Relaxed surfaces of Cs2Ir5O10 (Amm2)

Miller indices refer to the conventional cell with roughly a = 13.7 Å, b = 15.8 Å, c = 5.5 Å. A slab's termination, or an adsorbate's site, needn't be the most stable one. Unless it was free, the lattice is the bulk crystal's, which may come from another functional.

A (251) slab (20 Cs, 50 Ir and 100 O atoms, net moment 24.4 μB), relaxed in r2SCAN with the first 80 atoms held:
170
Lattice="15.8019 0 0 -6.3028 14.7408 0 0 0 30.8838" pbc="T T F"
Cs -2.8 9.13 12.453
O 6.339 13.633 12.51
O 9.495 13.635 12.504
O -3.143 13.716 12.517
O 0.024 13.717 12.535
O 3.195 13.705 12.545
O -4.704 11.642 12.71
O 4.74 11.623 12.69
O 7.903 11.621 12.694
O -1.556 11.67 12.697
O 1.591 11.659 12.668
Cs 1.204 8.806 13.264
O -0.009 6.146 13.445
O 3.154 6.145 13.449
O 6.349 6.118 13.447
O 9.496 6.107 13.418
O 12.644 6.135 13.405
Ir -1.58 4.919 13.924
Ir 1.586 4.915 13.933
Ir 4.746 4.906 13.927
Ir 7.91 4.881 13.91
Ir 11.064 4.908 13.922
Cs 4.761 8.55 13.905
Ir -3.142 12.22 13.898
Ir 0.012 12.193 13.888
Ir 3.17 12.183 13.882
Ir 6.336 12.18 13.891
Ir 9.496 12.191 13.893
Cs 4.724 1.007 14.338
O 3.16 3.734 14.416
O 6.326 3.721 14.429
O 9.498 3.723 14.444
O -0.004 3.802 14.462
O 12.642 3.799 14.468
Cs 8.252 8.117 14.99
O 1.589 12.62 15.047
O 4.746 12.623 15.041
O -4.726 12.704 15.072
O -1.555 12.693 15.082
O 7.909 12.704 15.055
O -3.158 10.646 15.205
O -0.009 10.61 15.227
O 3.154 10.609 15.231
O 6.349 10.63 15.247
O 9.496 10.657 15.234
Cs 12.256 7.793 15.802
O 7.894 5.123 15.942
O -1.596 5.132 15.987
O 1.599 5.106 15.984
O 4.746 5.095 15.955
O 11.043 5.134 15.983
Ir 3.161 3.868 16.448
Cs 0.012 7.538 16.442
Ir -4.738 11.18 16.425
Ir -1.58 11.171 16.419
Ir 1.586 11.167 16.428
Ir 4.746 11.179 16.43
Ir 7.91 11.208 16.435
Ir -0.004 3.893 16.464
Ir 6.314 3.895 16.459
Ir 9.472 3.906 16.462
Ir 12.638 3.902 16.471
Cs 9.474 14.735 16.875
O 1.577 2.709 16.966
O 4.748 2.71 16.981
O 14.212 2.721 16.954
O 7.892 2.787 17.006
O 11.048 2.789 16.999
Cs 3.503 7.105 17.527
O -3.16 11.608 17.584
O -0.004 11.611 17.578
O 3.16 11.691 17.592
O 6.326 11.692 17.61
O 9.498 11.68 17.619
O 7.894 9.634 17.742
O -1.596 9.596 17.768
O 1.599 9.617 17.784
O 4.746 9.645 17.771
O 11.043 9.598 17.764
Cs 7.507 6.781 18.339
Cs 8.232 11.001 7.898
O 6.329 8.228 8.323
O -3.147 8.226 8.402
O 3.185 8.189 8.364
O 0.023 8.258 8.421
O 9.501 8.308 8.425
Cs -1.938 10.84 8.471
Cs 1.935 10.781 8.609
Ir -1.559 7.185 8.918
Ir 1.603 7.175 8.922
Ir 4.757 7.162 8.901
Ir 7.909 7.231 8.943
Ir 11.072 7.204 8.93
O 0.027 5.917 9.329
O 12.648 5.923 9.308
Cs -1.425 3.384 9.421
O 3.178 5.958 9.359
O 6.347 5.995 9.364
O 9.49 6.013 9.357
O 0.022 12.735 10.21
O 9.502 12.696 10.188
O -3.145 12.777 10.225
O 3.182 12.831 10.214
O 6.339 12.79 10.169
Cs 5.818 9.922 10.631
O -1.56 7.144 10.899
O 1.584 7.196 10.9
O 4.737 7.207 10.914
O 7.907 7.223 10.945
O 11.106 7.172 10.925
Cs 9.58 9.683 11.186
Ir -4.723 13.095 11.331
Ir -1.558 13.118 11.333
Ir 1.596 13.125 11.331
Ir 4.764 13.12 11.322
Ir 7.919 13.072 11.317
Ir 12.653 5.928 11.369
Ir 0.02 5.97 11.392
Ir 3.167 5.983 11.396
Ir 6.332 5.987 11.398
Ir 9.492 5.974 11.389
O -1.552 4.765 11.894
O 1.596 4.828 11.91
O 4.75 4.844 11.905
O 7.907 4.802 11.863
O 11.06 4.762 11.868
Cs 9.511 1.938 12.192
O -0.005 4.037 18.505
O 12.649 4.036 18.512
O 3.141 4.059 18.492
O 6.293 4.073 18.502
O 9.473 4.09 18.517
Ir -3.169 10.127 18.944
Ir -0.008 10.137 18.949
Ir 9.48 10.138 18.943
Ir 1.592 2.777 18.974
Ir 4.735 2.816 18.985
Ir 7.876 2.839 18.996
Ir 11.044 2.802 18.976
Ir 14.215 2.78 18.97
Ir 3.159 10.174 18.962
Ir 6.325 10.162 18.951
Cs 4.536 13.778 19.314
O -0.001 1.833 19.548
O 12.625 1.822 19.54
O 3.167 1.875 19.578
O 6.31 1.907 19.592
O 9.456 1.872 19.574
O -1.59 10.634 20.093
O 7.91 10.646 20.105
O 11.054 10.649 20.082
O 1.564 10.669 20.099
O 4.746 10.679 20.131
Cs 11.242 6.053 20.213
O -3.172 8.649 20.345
O 0 8.632 20.327
O 3.142 8.644 20.321
O 9.486 8.626 20.328
O 6.308 8.65 20.326
Cs 0.879 5.82 20.772
Ir -1.586 9.239 21.536
Ir 4.737 9.236 21.526
Ir 7.89 9.238 21.528
Ir 1.581 9.271 21.54
Ir 11.052 9.287 21.548
O -3.164 9.546 22.592
O -0.004 9.523 22.591
O 3.155 9.523 22.591
O 6.316 9.513 22.583
O 9.471 9.539 22.59

A (211) slab (12 Cs, 30 Ir and 60 O atoms, net moment 4.4 μB), relaxed in r2SCAN with the first 39 atoms held:
102
Lattice="8.3412 0 0 3.5991 17.1631 0 0 0 28.8334" pbc="T T F"
Ir 8.365 13.962 12.318
O 3.003 4.326 12.38
Ir 6.565 5.472 12.387
O 1.798 6.625 12.38
O 10.134 14.912 12.584
O 9.576 12.384 12.851
Ir 1.198 4.821 13.181
Ir 2.997 13.376 13.161
O 5.955 3.763 13.257
O 4.764 6.024 13.253
Cs 4.925 8.946 13.373
O 4.802 14.281 13.418
O 4.162 11.77 13.663
Cs 11.931 17.146 13.877
O 8.939 3.074 14.024
Ir 4.166 4.225 14.035
Ir 5.966 12.716 13.967
O 7.776 5.389 14.05
O 7.755 13.591 14.199
O 7.157 11.105 14.501
Ir 8.951 12.1 14.8
O 3.575 2.514 14.91
Ir 7.151 3.591 14.856
O 2.363 4.775 14.862
Cs 9.668 7.762 14.938
O 10.738 13.041 15.072
O 10.14 10.534 15.334
Ir 3.581 11.477 15.625
O 6.535 1.836 15.673
Ir 1.781 2.968 15.68
O 5.357 4.15 15.731
O 5.374 12.341 15.852
Cs 6.265 6.916 16.058
O 4.764 9.858 16.151
Ir 6.565 10.841 16.446
O 1.203 1.205 16.508
Ir 4.766 2.351 16.515
O 8.34 3.504 16.508
O 8.335 11.791 16.712
Cs 9.206 14.402 7.512
O 4.811 7.394 8.419
O 7.965 0.449 8.816
O 3.27 14.862 8.876
Ir 4.677 16.247 9.049
Ir 3.076 7.764 9.119
O 2.698 0.152 9.214
O 7.564 6.642 9.266
Cs 4.918 11.819 9.382
O 6.131 14.86 9.548
Ir 6.376 0.084 9.722
O 9.688 8.27 9.806
O 2.355 6.049 9.919
Ir 6.027 7.457 9.949
O 6.214 9.245 9.925
Cs 1.736 2.909 10.017
Ir 7.606 16.189 10.05
O 8.89 14.458 10.397
O 4.952 0.611 10.737
Ir 8.927 6.68 10.703
Ir 10.761 15.179 10.654
O 5.376 5.694 10.764
O 4.107 7.845 10.783
O 4.245 16.019 10.97
O 3.615 13.57 11.264
Ir 5.421 14.508 11.503
O 8.317 4.934 11.562
Ir 3.579 6.079 11.574
O 7.211 7.263 11.639
Cs 8.399 10.166 11.585
O 7.129 15.488 11.892
O 6.601 12.962 12.037
Cs 6.581 15.207 16.385
O 7.764 9.284 16.959
Ir 7.735 1.724 17.279
Ir 9.532 10.229 17.271
O 4.139 0.633 17.364
O 2.949 2.878 17.356
O 2.997 11.094 17.547
O 2.326 8.614 17.735
O 10.818 17.034 17.941
Ir 4.153 9.514 18.09
Ir 2.373 1.087 18.198
O 5.978 2.17 18.173
O 5.937 10.426 18.349
O 5.395 8.035 18.542
Cs 10.144 13.725 18.487
Ir 7.16 8.86 18.798
Ir 5.438 0.326 18.915
O 0.538 1.678 18.933
Cs 4.201 5.134 18.921
O 8.942 9.75 19.153
O 7.997 15.805 19.213
O 8.264 7.425 19.348
Ir 3.83 16.941 19.477
Cs 8.45 4.49 19.685
Ir 1.836 8.124 19.651
O 3.66 0.892 19.799
O 3.281 9.287 19.849
Ir 6.254 16.354 19.877
O 6.766 0.133 20.292
O 2.143 6.602 20.474
O 4.69 15.966 20.874

A (211) slab (20 Cs, 50 Ir and 100 O atoms, net moment 6.6 μB), relaxed in r2SCAN with the first 39 atoms held:
170
Lattice="8.3412 0 0 3.5991 17.1631 0 0 0 37.0898" pbc="T T F"
Ir 6.565 10.841 16.446
O 1.203 1.205 16.508
Ir 4.766 2.351 16.515
O 8.34 3.504 16.508
O 8.335 11.791 16.712
O 7.776 9.263 16.979
Ir 7.739 1.7 17.309
Ir 9.539 10.255 17.289
O 4.156 0.643 17.385
O 2.964 2.903 17.381
Cs 3.125 5.825 17.501
O 3.003 11.16 17.547
O 2.363 8.65 17.792
Cs 10.131 14.025 18.005
Ir 4.166 9.595 18.095
Ir 2.367 1.105 18.163
O 5.976 2.268 18.179
O 10.738 17.116 18.153
O 5.955 10.47 18.327
O 5.357 7.984 18.629
Ir 7.151 8.979 18.929
Ir 5.352 0.47 18.984
O 0.563 1.654 18.991
O 5.374 16.556 19.039
Cs 7.869 4.641 19.066
O 8.939 9.92 19.2
O 8.34 7.413 19.463
Ir 1.781 8.356 19.753
O 8.335 15.878 19.802
Ir 3.581 17.01 19.808
O 3.558 1.029 19.859
O 3.575 9.22 19.98
Cs 4.465 3.795 20.186
O 2.964 6.737 20.279
O 6.54 0.383 20.636
Ir 4.766 7.72 20.575
O 11.344 15.247 20.636
Ir 6.565 16.393 20.643
O 6.535 8.67 20.84
Cs 9.209 14.401 7.468
O 4.811 7.314 8.372
O 7.953 0.358 8.771
O 3.262 14.766 8.858
Ir 4.665 16.163 9.023
Ir 3.066 7.658 9.051
O 2.681 0.075 9.174
O 7.536 6.585 9.217
Cs 4.93 11.879 9.25
O 6.124 14.784 9.53
Ir 6.365 0.004 9.683
O 9.672 8.175 9.719
O 2.343 5.951 9.862
Ir 6.013 7.408 9.906
O 6.172 9.21 9.904
Ir 7.593 16.124 10.021
Cs 1.725 2.802 10.082
O 8.873 14.395 10.391
Ir 8.905 6.605 10.641
Ir 10.751 15.111 10.639
O 4.942 0.553 10.689
O 4.068 7.773 10.723
O 5.385 5.655 10.755
O 4.233 15.946 10.947
Cs 8.536 10.296 11.267
O 3.608 13.497 11.256
Ir 3.568 6.01 11.531
Ir 5.411 14.446 11.496
O 8.283 4.898 11.575
O 7.22 7.252 11.594
O 7.103 15.45 11.869
O 6.601 12.907 12.052
O 1.785 6.531 12.278
Ir 8.346 13.951 12.329
O 3.007 4.251 12.385
Ir 6.545 5.485 12.403
O 10.115 14.914 12.559
O 9.571 12.431 12.897
Cs 5.146 9.211 12.966
Ir 1.187 4.788 13.177
O 4.714 6.036 13.232
Ir 2.999 13.343 13.164
O 5.94 3.785 13.281
O 4.809 14.238 13.414
O 4.15 11.788 13.705
Cs 11.897 17.085 13.945
O 8.925 3.057 14.03
O 7.777 5.377 14.042
Ir 5.977 12.68 13.985
Ir 4.152 4.233 14.055
O 7.765 13.57 14.213
O 7.181 11.096 14.508
Cs 9.688 7.836 14.766
Ir 8.958 12.083 14.804
O 3.571 2.514 14.916
Ir 7.145 3.604 14.87
O 2.345 4.771 14.855
O 10.738 13.051 15.081
O 10.155 10.548 15.362
Ir 3.587 11.482 15.637
O 6.533 1.836 15.673
Ir 1.777 2.976 15.688
O 5.357 4.152 15.744
Cs 6.151 7.053 15.868
O 5.378 12.354 15.876
O 4.763 9.872 16.147
O 5.979 6.16 21.127
Ir 7.742 7.139 21.428
Ir 9.544 15.753 21.436
O 5.966 14.674 21.505
O 4.759 16.934 21.493
Cs 1.314 2.711 21.635
O 9.549 8.068 21.692
Cs 7.97 11.153 21.828
O 8.903 5.547 21.936
Ir 2.37 6.464 22.209
O 8.942 14.011 22.281
Ir 4.169 15.144 22.287
O 7.786 16.323 22.292
O 4.154 7.398 22.488
O 3.545 4.882 22.77
Ir 5.345 5.853 23.056
Ir 7.157 14.551 23.117
O 10.721 15.673 23.098
O 3.564 13.432 23.168
O 7.143 6.773 23.344
Cs 6.241 1.274 23.471
O 6.552 4.305 23.579
Ir 8.339 5.216 23.885
O 6.528 12.783 23.915
Ir 10.122 13.931 23.947
O 5.355 15.061 23.967
O 1.778 6.176 24.141
Cs 2.514 0.597 24.292
O 1.171 3.586 24.416
Cs 2.687 9.224 24.371
Ir 2.929 4.608 24.702
O 9.553 12.166 24.785
Ir 4.757 13.301 24.776
O 8.328 14.484 24.781
O 4.726 5.528 24.966
O 4.141 3.043 25.188
Ir 5.928 3.971 25.511
Ir 7.733 12.683 25.532
O 4.132 11.594 25.635
O 2.953 13.85 25.623
O 7.732 4.841 25.802
O 7.069 2.354 26.003
O 7.222 10.83 26.195
Ir 8.883 3.256 26.358
O 5.977 13.13 26.428
Ir 10.713 12.055 26.471
O 2.324 4.161 26.599
Cs 6.503 7.566 26.551
O 1.786 1.769 26.808
Ir 3.55 2.593 27.03
Ir 5.44 11.281 27.177
O 8.868 12.638 27.195
O 5.333 3.48 27.382
Cs 4.247 15.973 27.367
O 4.402 9.603 27.456
O 4.65 1.16 27.59
Ir 8.576 10.732 27.728
Ir 6.563 1.868 27.91
Cs 8.441 15.417 27.966
O 8.01 3.029 28.114
Ir 2.662 10.143 28.119
O 3.664 11.846 28.071
O 6.772 11.09 28.547
O 6.87 0.348 28.741
O 9.441 9.755 29.12

A (051) slab (16 Cs, 40 Ir and 80 O atoms, net moment 22.7 μB), relaxed in r2SCAN with the first 57 atoms held:
136
Lattice="13.691 0 0 0 15.8019 0 0 0 28.4629" pbc="T T F"
O 4.417 7.908 12.042
O 9.274 7.908 12.042
O 4.442 1.596 12.08
O 9.249 1.596 12.08
O 4.442 4.759 12.076
O 9.249 4.759 12.076
Cs 0 11.078 12.078
O 4.396 11.056 12.065
O 9.295 11.056 12.065
O 4.417 14.203 12.087
O 9.274 14.203 12.087
Cs 6.845 12.299 12.78
Ir 3.468 0.004 12.982
Ir 10.222 0.004 12.982
Ir 3.48 3.163 12.985
Ir 10.211 3.163 12.985
Ir 3.48 6.33 12.975
Ir 10.211 6.33 12.975
Ir 3.468 9.488 12.977
Ir 10.222 9.488 12.977
Ir 3.439 12.641 12.977
Ir 10.252 12.641 12.977
Cs 6.845 8.295 13.654
O 2.562 1.59 13.872
O 11.129 1.59 13.872
O 2.642 4.753 13.889
O 11.049 4.753 13.889
O 2.642 7.91 13.896
O 11.049 7.91 13.896
O 2.562 11.054 13.901
O 11.129 11.054 13.901
O 2.554 14.225 13.888
O 11.137 14.225 13.888
Cs 6.845 4.738 14.343
Cs 0 0.025 14.809
O 4.396 0.003 14.797
O 9.295 0.003 14.797
O 4.417 3.15 14.819
O 9.274 3.15 14.819
O 4.442 6.345 14.812
O 9.249 6.345 14.812
O 4.442 9.508 14.807
O 9.249 9.508 14.807
O 4.417 12.657 14.774
O 9.274 12.657 14.774
Cs 6.845 1.247 15.512
Ir 3.439 1.589 15.708
Ir 10.252 1.589 15.708
Ir 3.468 4.753 15.714
Ir 10.222 4.753 15.714
Ir 3.48 7.913 15.717
Ir 10.211 7.913 15.717
Ir 3.48 11.079 15.707
Ir 10.211 11.079 15.707
Ir 3.468 14.237 15.709
Ir 10.222 14.237 15.709
Cs 6.845 13.045 16.385
Cs 6.845 1.271 7.849
Cs 6.845 11.442 8.42
Cs 6.845 7.566 8.572
O 4.398 3.171 9.3
O 9.293 3.171 9.3
O 4.36 6.318 9.339
O 9.331 6.318 9.339
O 4.5 0.005 9.361
O 9.191 0.005 9.361
O 4.433 9.476 9.357
O 9.257 9.476 9.357
O 4.411 12.648 9.359
O 9.28 12.648 9.359
Ir 3.685 1.59 10.238
Ir 10.006 1.59 10.238
Ir 3.624 4.745 10.231
Ir 10.067 4.745 10.231
Ir 3.62 7.903 10.235
Ir 10.071 7.903 10.235
Ir 3.643 11.06 10.233
Ir 10.048 11.06 10.233
Ir 3.673 14.229 10.241
Ir 10.018 14.229 10.241
Cs 6.845 3.714 10.795
O 2.73 0.008 11.088
O 10.961 0.008 11.088
O 2.722 3.157 11.099
O 10.969 3.157 11.099
O 2.685 6.319 11.104
O 11.006 6.319 11.104
O 2.639 9.488 11.099
O 11.052 9.488 11.099
O 2.654 12.651 11.079
O 11.037 12.651 11.079
Cs 6.845 15.741 11.432
O 2.545 0.004 16.613
O 11.146 0.004 16.613
O 2.534 3.18 16.582
O 11.157 3.18 16.582
O 2.547 6.339 16.582
O 11.144 6.339 16.582
O 2.571 9.501 16.591
O 11.12 9.501 16.591
O 2.58 12.649 16.597
O 11.111 12.649 16.597
Cs 0 4.77 17.329
O 4.349 1.614 17.55
O 9.342 1.614 17.55
O 4.322 4.749 17.573
O 9.369 4.749 17.573
O 4.317 7.886 17.579
O 9.374 7.886 17.579
Cs 6.845 9.278 17.61
O 4.376 11.089 17.556
O 9.315 11.089 17.556
O 4.36 14.254 17.551
O 9.331 14.254 17.551
Ir 3.355 0.012 18.448
Ir 10.336 0.012 18.448
Ir 3.297 6.334 18.446
Ir 10.394 6.334 18.446
Ir 3.338 9.507 18.428
Ir 10.353 9.507 18.428
Ir 3.359 12.675 18.436
Ir 10.332 12.675 18.436
Ir 3.298 3.155 18.45
Ir 10.393 3.155 18.45
Cs 6.845 3.768 18.884
O 2.673 1.58 19.334
O 11.017 1.58 19.334
O 2.607 4.746 19.317
O 11.084 4.746 19.317
O 2.592 7.928 19.303
O 11.099 7.928 19.303
O 2.655 11.098 19.314
O 11.036 11.098 19.314
O 2.703 14.24 19.33
O 10.988 14.24 19.33
Cs 0 9.716 19.701

A (120) slab (16 Cs, 40 Ir and 80 O atoms, net moment 7.6 μB), relaxed in r2SCAN with the first 50 atoms held:
136
Lattice="5.4791 0 0 0 31.5919 0 0 0 30.0371" pbc="T T F"
Ir 4.58 14.349 12.652
Ir 1.84 30.145 12.652
O 2.743 7.739 12.826
O 0.004 23.535 12.826
O 2.769 13.516 13.135
O 0.03 29.312 13.135
Ir 4.572 6.91 13.303
Ir 1.833 22.706 13.303
O 0.929 0.066 13.601
O 3.669 15.862 13.601
O 0.921 6.143 13.744
O 3.66 21.939 13.744
Cs 1.143 11.236 13.991
Ir 1.84 15.14 14.028
Cs 3.882 27.032 13.991
Ir 4.58 30.936 14.028
O 0.003 8.531 14.159
O 2.743 24.327 14.159
O 0.03 14.305 14.505
O 2.769 30.101 14.505
Ir 1.839 7.72 14.652
Ir 4.579 23.516 14.652
O 3.657 0.915 14.916
O 0.918 16.711 14.916
Cs 2.769 3.929 15.019
Cs 0.029 19.725 15.019
O 3.657 6.944 15.121
O 0.918 22.74 15.121
Ir 1.839 0.139 15.385
Ir 4.579 15.935 15.385
O 2.769 9.35 15.532
O 0.03 25.146 15.532
O 2.743 15.124 15.878
O 0.003 30.92 15.878
Ir 4.58 8.514 16.01
Cs 3.882 12.419 16.046
Ir 1.84 24.31 16.01
Cs 1.143 28.215 16.046
O 0.921 1.715 16.293
O 3.66 17.511 16.293
O 0.929 7.793 16.436
O 3.669 23.589 16.436
Ir 4.572 0.949 16.734
Ir 1.833 16.744 16.734
O 0.03 10.139 16.902
O 2.769 25.935 16.902
O 2.743 0.119 17.211
O 0.004 15.915 17.211
Ir 1.84 9.306 17.385
Ir 4.58 25.102 17.385
O 4.362 19.56 7.693
O 1.702 3.158 8.098
Cs 4.286 24.38 8.324
Cs 1.417 8.322 8.513
O 0.288 11.591 8.671
O 3.184 27.363 8.848
O 2.961 21.795 8.901
O 0.241 5.618 8.95
Ir 4.462 20.626 9.007
O 3.355 11.092 9.119
Ir 1.746 4.482 9.186
O 0.775 26.923 9.181
Ir 1.974 12.301 9.339
Ir 4.878 28.154 9.302
Ir 4.506 12.689 9.633
O 0.683 13.845 9.648
O 0.745 20.046 9.614
O 3.523 29.739 9.572
Ir 1.892 28.537 9.743
O 3.553 3.902 9.874
O 2.751 6.189 10.105
O 0.002 22.292 10.111
Cs 5.296 1.416 10.327
Ir 1.785 21.366 10.446
Ir 4.55 5.365 10.546
O 0.922 30.122 10.841
O 3.672 14.128 10.855
O 3.643 20.534 10.883
O 0.936 4.583 11.051
Ir 1.799 13.599 11.348
Ir 4.55 29.46 11.301
O 0.007 6.947 11.459
Cs 4.342 9.772 11.46
O 2.743 22.836 11.478
Cs 1.61 25.541 11.463
O 2.727 28.589 11.678
Ir 1.829 6.171 11.924
O 0.053 12.787 11.931
Ir 4.551 22.032 11.881
O 0.888 15.179 12.253
O 0.879 21.23 12.261
O 3.635 31.014 12.251
O 3.63 5.37 12.357
O 0.89 18.285 17.681
O 3.619 2.425 17.776
O 3.628 8.476 17.784
O 0.895 24.232 17.786
O 2.793 10.868 18.106
Ir 4.569 17.484 18.114
Ir 1.812 1.623 18.156
O 5.466 26.658 18.36
O 0.004 0.818 18.559
Cs 1.603 13.883 18.577
O 2.747 16.708 18.579
Cs 4.35 29.705 18.574
Ir 4.538 10.056 18.689
Ir 1.811 25.787 18.736
O 3.676 19.072 18.986
O 0.904 3.12 19.154
O 0.932 9.527 19.182
O 3.661 25.124 19.196
Ir 1.811 18.29 19.491
Ir 4.525 2.289 19.591
Cs 2.557 22.239 19.71
O 2.742 1.363 19.926
O 0.012 17.466 19.932
O 0.813 19.753 20.164
Ir 4.631 26.71 20.295
O 3.485 3.609 20.424
O 3.423 9.81 20.39
Ir 1.767 10.966 20.404
O 0.783 25.507 20.465
Ir 4.713 11.354 20.698
Ir 2.138 27.092 20.735
O 0.616 12.563 20.918
Ir 4.485 19.173 20.851
O 3.515 28.324 20.857
Ir 1.722 3.029 21.03
O 0.221 1.86 21.137
O 2.98 18.037 21.087
O 0.444 27.884 21.189
O 3.027 12.064 21.366
Cs 4.156 15.333 21.524
Cs 1.547 30.867 21.714
O 4.441 20.497 21.939
O 1.623 4.095 22.344

A (110) slab (8 Cs, 20 Ir and 40 O atoms, net moment 0.2 μB), relaxed in r2SCAN with the first 24 atoms held:
68
Lattice="5.4791 0 0 0 20.8739 0 0 0 26.7397" pbc="T T F"
O 0.003 7.674 11.603
O 0.918 17.991 11.675
O 0.929 5.298 11.89
O 0.03 15.583 12.074
Ir 1.839 7.035 12.304
Ir 4.579 17.412 12.373
O 2.743 8.83 12.635
Cs 1.143 12.515 12.592
O 3.66 19.199 12.714
O 3.657 6.425 12.975
O 2.743 16.807 13.104
Ir 4.572 8.203 13.357
Ir 1.833 18.618 13.382
O 0.003 10.014 13.636
O 0.918 20.396 13.765
O 0.921 7.623 14.025
Cs 3.882 14.306 14.148
O 0.004 17.991 14.104
Ir 1.839 9.409 14.367
Ir 4.579 19.786 14.436
O 2.769 11.238 14.665
O 3.669 0.649 14.85
O 3.657 8.83 15.064
O 2.743 19.147 15.137
Cs 0.853 5.346 6.915
O 3.045 4.764 8.547
O 2.961 2.08 8.764
O 3.414 14.591 8.773
O 1.907 11.983 8.876
Ir 4.343 3.449 9.232
Ir 1.263 2.52 9.365
Ir 1.905 13.653 9.379
O 0.002 5.223 9.547
O 0.908 15.511 9.678
Cs 3.532 20.219 10.087
O 5.216 1.91 10.155
Ir 1.851 4.731 10.19
Cs 4.204 10.192 10.199
O 0.019 13.295 10.152
Ir 4.573 14.954 10.328
O 2.782 6.554 10.6
O 3.653 16.725 10.718
O 3.627 4.2 10.941
O 2.719 14.404 11.093
Ir 4.58 5.906 11.258
Ir 1.819 16.204 11.363
Ir 4.559 10.617 15.377
Ir 1.84 0.041 15.482
O 5.459 12.417 15.647
O 0.887 1.747 15.798
O 0.913 10.096 16.022
O 0.043 20.267 16.14
Ir 1.833 11.867 16.412
Ir 4.591 1.216 16.55
Cs 1.465 16.629 16.541
O 2.476 4.037 16.585
O 2.758 13.526 16.588
Cs 0.792 6.602 16.653
O 3.648 11.31 17.062
O 2.742 0.724 17.193
Ir 4.002 3.428 17.375
Ir 4.645 13.168 17.361
Ir 1.603 2.498 17.507
O 4.647 14.839 17.864
O 0.222 3.867 17.976
O 0.674 12.23 17.967
O 0.305 1.183 18.192
Cs 3.593 0.601 19.825

A (131) slab (12 Cs, 30 Ir and 60 O atoms, net moment 8.4 μB), relaxed in r2SCAN with the first 39 atoms held:
102
Lattice="11.3849 0 0 3.9554 14.2063 0 0 0 27.203" pbc="T T F"
O 6.553 2.476 11.625
O 6.113 9.313 11.693
Ir 10.947 10.321 11.702
O 4.395 11.261 11.705
O 11.382 4.236 11.844
Ir 1.738 3.206 12.088
O 3.49 2.272 12.361
O 3.048 9.144 12.397
Ir 7.88 10.107 12.432
O 12.698 11.069 12.428
O 8.332 4.049 12.598
Ir 10.062 2.976 12.809
O 11.825 1.992 13.072
O 9.62 10.863 13.143
Cs 6.677 6.411 13.169
O 11.382 8.957 13.152
Ir 4.804 9.907 13.155
O 5.229 3.87 13.337
Cs 3.058 6.362 13.346
Cs 10.347 6.332 13.455
Ir 6.991 2.8 13.553
O 8.743 1.786 13.791
O 8.332 8.73 13.895
Ir 13.123 9.715 13.89
O 6.553 10.579 13.869
O 2.157 3.669 14.065
Ir 3.924 2.608 14.29
Cs 11.364 13.189 14.342
O 5.665 1.594 14.51
O 5.229 8.502 14.62
Ir 10.062 9.541 14.627
O 3.49 10.375 14.605
O 10.477 3.452 14.755
Ir 0.848 2.408 15.013
O 2.598 1.464 15.279
O 13.542 8.301 15.347
Ir 6.991 9.309 15.356
O 11.825 10.249 15.359
O 7.427 3.224 15.498
O 3.93 5.129 8.201
Cs 2.415 7.829 8.318
Ir 5.618 4.071 8.542
O 9.924 12.054 8.497
O 7.264 3.148 8.847
O 12.228 5.107 8.99
Cs 10.149 7.56 9.143
O 7.179 10.064 9.11
Ir 2.571 4.188 9.239
O 5.384 12.21 9.248
Cs 6.061 7.446 9.264
Ir 11.418 11.328 9.357
O 4.228 3.023 9.459
Ir 8.793 11.045 9.598
O 4.057 9.758 9.752
O 13.195 11.84 9.806
Ir 10.905 4.025 9.97
O 9.164 4.996 9.958
O 1.248 2.919 10.105
O 12.248 9.672 10.239
Ir 5.707 10.776 10.241
O 6.08 4.684 10.378
Ir 7.876 3.676 10.604
Cs 11.21 0 10.751
O 9.621 2.672 10.825
Ir 14.026 10.482 10.933
O 9.188 9.614 10.982
O 7.445 11.501 11.019
O 3.042 4.47 11.133
Ir 4.787 3.433 11.383
Ir 9.183 2.229 15.732
O 10.931 1.233 15.998
O 10.504 8.112 16.041
Ir 3.895 9.101 16.087
O 8.745 10.002 16.088
O 4.363 2.982 16.264
Ir 6.096 1.927 16.494
O 7.89 0.959 16.707
O 7.387 7.937 16.802
Ir 12.242 8.896 16.848
O 5.646 9.838 16.77
O 1.346 2.831 16.985
Cs 11.289 5.377 17.126
O 4.754 0.671 17.153
Ir 3.063 1.642 17.152
O 13.987 9.709 17.512
Ir 9.204 8.641 17.556
O 9.663 2.696 17.672
Cs 7.274 12.268 17.671
Ir 11.43 1.551 17.925
Cs 7.422 5.127 17.885
O 13.165 7.509 17.972
O 10.836 9.556 18.004
O 1.757 0.731 18.247
Ir 6.103 8.512 18.247
O 6.69 2.403 18.281
O 9.432 7.102 18.453
Ir 3.514 8.208 18.471
Ir 8.412 1.476 18.565
Cs 3.455 4.746 18.559
O 7.796 9.388 18.687
O 10.117 0.703 19.008
O 4.989 7.731 19.563
